Relaxed point defects in GaRhTa6 (Pm-3)

Each is one defect in a periodic cell, named by the atoms that it adds and removes. Nearby atoms may have rearranged, and its site needn't be the most stable one. Unless it was free, the lattice is the bulk crystal's, which may come from another functional.

One Ga vacancy (Ga7Rh8Ta48), relaxed in r2SCAN:
63
Lattice="10.2971 0 0 0 10.2971 0 0 0 10.2971" pbc="T T T"
Ga 5.149 0 0
Ta 2.582 1.293 0
Ta 7.716 1.293 0
Ta 2.576 3.843 0
Ta 7.721 3.843 0
Ga 0 5.149 0
Ga 5.149 5.149 0
Ta 2.576 6.455 0
Ta 7.721 6.455 0
Ta 2.582 9.004 0
Ta 7.716 9.004 0
Ta 0 2.582 1.293
Ta 5.149 2.573 1.296
Ta 0 7.716 1.293
Ta 5.149 7.724 1.296
Ta 1.293 0 2.582
Ta 3.843 0 2.576
Ta 6.455 0 2.576
Ta 9.004 0 2.582
Rh 2.572 2.572 2.572
Rh 7.725 2.572 2.572
Ta 1.296 5.149 2.573
Ta 3.849 5.149 2.571
Ta 6.448 5.149 2.571
Ta 9.001 5.149 2.573
Rh 2.572 7.725 2.572
Rh 7.725 7.725 2.572
Ta 0 2.576 3.843
Ta 5.149 2.571 3.849
Ta 0 7.721 3.843
Ta 5.149 7.726 3.849
Ga 0 0 5.149
Ga 5.149 0 5.149
Ta 2.573 1.296 5.149
Ta 7.724 1.296 5.149
Ta 2.571 3.849 5.149
Ta 7.726 3.849 5.149
Ga 0 5.149 5.149
Ga 5.149 5.149 5.149
Ta 2.571 6.448 5.149
Ta 7.726 6.448 5.149
Ta 2.573 9.001 5.149
Ta 7.724 9.001 5.149
Ta 5.149 2.571 6.448
Ta 5.149 7.726 6.448
Ta 0 2.576 6.455
Ta 0 7.721 6.455
Ta 1.293 0 7.716
Ta 3.843 0 7.721
Ta 6.455 0 7.721
Ta 9.004 0 7.716
Rh 2.572 2.572 7.725
Rh 7.725 2.572 7.725
Ta 1.296 5.149 7.724
Ta 3.849 5.149 7.726
Ta 6.448 5.149 7.726
Ta 9.001 5.149 7.724
Rh 2.572 7.725 7.725
Rh 7.725 7.725 7.725
Ta 0 2.582 9.004
Ta 5.149 2.573 9.001
Ta 0 7.716 9.004
Ta 5.149 7.724 9.001
